Relaxed structures: Pm-3m ErMg(100) on P21/c La2Si2O7(011)

6 cells of ErMg(100) on 1 of La2Si2O7(011), with [011] along [100]; the film is strained by +2.4% and −0.8% in the plane and −0.8% along its normal. The learned potential PET-MAD placed the film on the substrate, for up to three pairs of terminations. DFT then relaxed up to 6 Å on each side of the interface, with the rest of the substrate held and the rest of the film rigid, and the same atoms of each slab alone.

The strained slab of Pm-3m ErMg(100) alone (24 Er and 24 Mg atoms), relaxed in r2SCAN+rVV10:
48
Lattice="5.4243 0 0 -0.0936 15.7818 0 0 0 26.88" pbc="T T F"
Er 4.013 1.934 6.957
Er 1.285 4.565 6.957
Er 3.981 7.195 6.957
Er 1.254 9.825 6.957
Er 3.95 12.456 6.957
Er 1.222 15.086 6.957
Mg 1.3 1.934 8.738
Mg 3.997 4.565 8.738
Mg 1.269 7.195 8.738
Mg 3.966 9.825 8.738
Mg 1.238 12.455 8.738
Mg 3.934 15.086 8.738
Er 4.012 1.934 10.578
Er 1.284 4.565 10.578
Er 3.981 7.195 10.578
Er 1.253 9.825 10.578
Er 3.95 12.456 10.578
Er 1.222 15.086 10.578
Mg 1.3 1.934 12.461
Mg 3.996 4.565 12.461
Mg 1.269 7.195 12.461
Mg 3.965 9.825 12.461
Mg 1.237 12.456 12.461
Mg 3.934 15.086 12.461
Er 4.012 1.934 14.32
Er 1.284 4.565 14.32
Er 3.981 7.195 14.32
Er 1.253 9.825 14.32
Er 3.949 12.456 14.32
Er 1.222 15.086 14.32
Mg 1.302 1.935 16.204
Mg 3.998 4.565 16.204
Mg 1.271 7.195 16.204
Mg 3.967 9.825 16.204
Mg 1.24 12.456 16.204
Mg 3.936 15.086 16.204
Er 4.014 1.933 18.131
Er 1.286 4.564 18.131
Er 3.982 7.194 18.131
Er 1.255 9.824 18.131
Er 3.951 12.454 18.131
Er 1.223 15.085 18.131
Mg 1.304 1.934 20.096
Mg 4 4.564 20.096
Mg 1.272 7.194 20.096
Mg 3.969 9.825 20.096
Mg 1.241 12.455 20.096
Mg 3.938 15.085 20.096

The interface (24 Er, 24 La, 24 Mg, 84 O and 24 Si atoms), relaxed in r2SCAN+rVV10:
180
Lattice="5.4243 0 0 -0.0936 15.7818 0 0 0 50.4" pbc="T T F"
La 4.159 8.813 7.052
La 4.361 2.788 7.258
O 2.598 10.458 7.269
O 1.254 2.454 7.485
O -0.059 10.707 7.628
O 0.51 7.665 7.711
O 4.003 0.796 7.87
La 3.93 12.674 8.261
Si 1.398 10.665 8.362
O 2.923 4.249 8.456
O 0.158 4.462 8.528
O 3.037 7.548 8.576
Si 1.486 3.535 8.661
O 5.3 14.545 8.936
Si 1.482 7.847 9.002
O 1.75 12.05 9.094
Si 4.056 15.571 9.118
O 2.789 14.564 9.252
O 1.398 9.43 9.432
La 4.201 5.778 9.903
O 1.453 2.929 10.203
O 0.997 6.945 10.235
O 4.534 12.316 10.348
O 4.272 0.711 10.466
La 1.281 13.653 10.842
O 3.96 10.018 11.422
Si 1.524 3.777 11.59
O 2.748 4.847 11.588
O 3.736 7.356 11.675
Si 4.138 11.605 11.735
O 0.158 4.639 11.869
Si 4.211 0.273 12.017
Si 3.972 8.756 12.412
O 2.79 12.223 12.401
O -0.082 15.005 12.367
O 2.753 15.262 12.443
La 1.401 6.818 12.567
O -0.044 11.924 12.731
O 1.871 2.879 12.881
O 4.497 1.539 12.972
O 5.337 8.669 13.307
O 2.748 8.839 13.515
La 4.075 3.812 13.706
La 1.358 0.878 13.865
La 4.066 13.662 14.139
La 1.349 10.728 14.299
O 2.677 5.701 14.49
O 0.087 5.87 14.697
O 0.927 13.001 15.033
O 3.553 11.661 15.124
O 0.044 2.616 15.273
La 4.023 7.722 15.438
O 2.634 2.317 15.604
Si 1.452 5.784 15.593
O 2.578 15.059 15.562
O -0.011 15.317 15.638
Si 1.214 14.267 15.987
O 5.299 9.881 16.095
Si 1.278 2.92 16.286
O 1.738 7.153 16.393
Si 3.943 10.743 16.389
O 2.71 9.691 16.498
O 1.448 4.509 16.594
La 4.108 0.986 17.078
O 1.217 13.835 17.55
O 0.888 2.108 17.621
O 4.537 7.585 17.664
O 4.113 11.64 17.735
La 1.317 8.707 18.207
O 3.976 5.184 18.69
O 2.715 0.002 18.786
O 3.686 2.54 18.892
Si 1.388 14.732 18.896
Si 4.147 6.773 18.999
O 0.031 15.594 19.19
Si 4.117 11.208 19.298
O 5.342 10.158 19.647
Si 3.973 3.909 19.692
O 2.79 7.377 19.681
O 2.753 10.415 19.723
La 1.401 1.971 19.847
O 5.38 7.077 20.012
O 1.778 13.814 20.161
O 4.404 12.474 20.252
O 5.337 3.823 20.587
O 2.748 3.993 20.795
La 3.982 14.747 20.986
La 1.264 11.813 21.145
La 4.066 8.816 21.419
La 1.349 5.881 21.579
O 2.677 0.854 21.77
O 0.087 1.024 21.977
O 0.927 8.154 22.313
O 3.553 6.814 22.404
O -0.049 13.551 22.553
La 4.023 2.875 22.718
O 2.578 10.213 22.842
Si 1.449 0.943 22.852
O 0.001 10.443 22.946
O 2.521 13.262 22.911
Si 1.226 9.403 23.3
O 5.287 5.062 23.399
O 1.715 2.353 23.579
Si 1.17 13.884 23.568
O 2.739 4.843 23.71
Si 3.934 5.939 23.689
O 1.346 15.482 23.877
La 4.028 11.86 24.406
O 1.218 8.929 24.878
O 0.718 13.169 24.929
O 4.522 2.581 25.086
O 4.063 6.807 25.068
La 1.195 3.976 25.279
O 2.522 10.95 26.003
O 3.463 13.484 26.139
O 3.491 0.362 26.235
Si 1.28 9.939 26.182
O -0.015 10.895 26.292
Si 3.848 1.967 26.398
Si 3.967 6.137 26.577
O 2.522 5.447 26.665
O 2.378 2.555 26.757
O 5.267 5.213 26.755
La 1.315 12.781 27.047
Si 3.816 14.763 27.021
O -0.07 14.83 27.488
O 1.463 9.13 27.604
O 4.781 2.065 27.736
O 4.071 7.177 27.836
La 1.207 6.886 27.88
La 1.38 0.89 28.006
O 2.71 14.715 28.253
Mg 1.775 9.81 29.527
Mg 4.364 2.497 29.652
Mg 4.032 6.813 29.846
Mg 2.195 14.333 30.13
Mg 1.782 4.274 30.197
Mg 4.5 12.076 30.182
Er 1.878 1.669 31.928
Er 1.628 6.972 31.94
Er 4.437 9.442 31.968
Er 1.778 11.963 31.995
Er 4.73 14.859 31.96
Er 4.485 4.405 32.066
Mg 4.559 1.675 33.841
Mg 1.803 4.287 33.807
Mg 4.49 12.163 33.781
Mg 1.903 14.762 33.802
Mg 4.437 6.931 33.9
Mg 1.771 9.495 33.918
Er 1.841 1.644 35.671
Er 4.538 4.274 35.671
Er 1.81 6.904 35.671
Er 4.506 9.534 35.671
Er 1.779 12.165 35.671
Er 4.475 14.795 35.671
Mg 4.553 1.644 37.53
Mg 1.826 4.274 37.53
Mg 4.522 6.904 37.53
Mg 1.794 9.534 37.53
Mg 4.491 12.165 37.53
Mg 1.763 14.795 37.53
Er 1.84 1.643 39.448
Er 4.536 4.273 39.448
Er 1.808 6.903 39.448
Er 4.505 9.534 39.448
Er 1.777 12.164 39.448
Er 4.474 14.794 39.448
Mg 4.556 1.645 41.355
Mg 1.829 4.276 41.355
Mg 4.525 6.906 41.355
Mg 1.797 9.536 41.355
Mg 4.494 12.166 41.355
Mg 1.766 14.797 41.355
Er 1.844 1.643 43.205
Er 4.541 4.273 43.205
Er 1.813 6.903 43.205
Er 4.51 9.534 43.205
Er 1.782 12.164 43.205
Er 4.479 14.794 43.205

The strained slab of Pm-3m ErMg(100) alone (24 Er and 24 Mg atoms), relaxed in r2SCAN+rVV10:
48
Lattice="5.4243 0 0 -0.0936 15.7818 0 0 0 26.88" pbc="T T F"
Mg 4.559 1.65 6.845
Mg 1.84 4.279 6.846
Mg 4.533 6.912 6.846
Mg 1.809 9.538 6.846
Mg 4.496 12.176 6.847
Mg 1.774 14.797 6.847
Er 1.849 1.649 8.818
Er 4.55 4.279 8.817
Er 1.821 6.91 8.818
Er 4.518 9.541 8.818
Er 1.787 12.171 8.819
Er 4.484 14.802 8.819
Mg 4.561 1.65 10.703
Mg 1.837 4.28 10.702
Mg 4.532 6.91 10.701
Mg 1.806 9.54 10.702
Mg 4.499 12.171 10.702
Mg 1.773 14.801 10.703
Er 1.85 1.65 12.564
Er 4.547 4.28 12.564
Er 1.819 6.91 12.564
Er 4.516 9.541 12.564
Er 1.788 12.171 12.564
Er 4.484 14.801 12.564
Mg 4.562 1.65 14.423
Mg 1.835 4.28 14.423
Mg 4.531 6.91 14.423
Mg 1.804 9.541 14.423
Mg 4.5 12.171 14.423
Mg 1.772 14.801 14.423
Er 1.849 1.649 16.341
Er 4.545 4.279 16.341
Er 1.818 6.91 16.341
Er 4.514 9.54 16.341
Er 1.786 12.17 16.341
Er 4.483 14.8 16.341
Mg 4.566 1.652 18.249
Mg 1.838 4.282 18.249
Mg 4.534 6.912 18.249
Mg 1.807 9.543 18.249
Mg 4.503 12.173 18.249
Mg 1.775 14.803 18.249
Er 1.854 1.649 20.098
Er 4.55 4.279 20.098
Er 1.822 6.91 20.098
Er 4.519 9.54 20.098
Er 1.791 12.17 20.098
Er 4.488 14.8 20.098
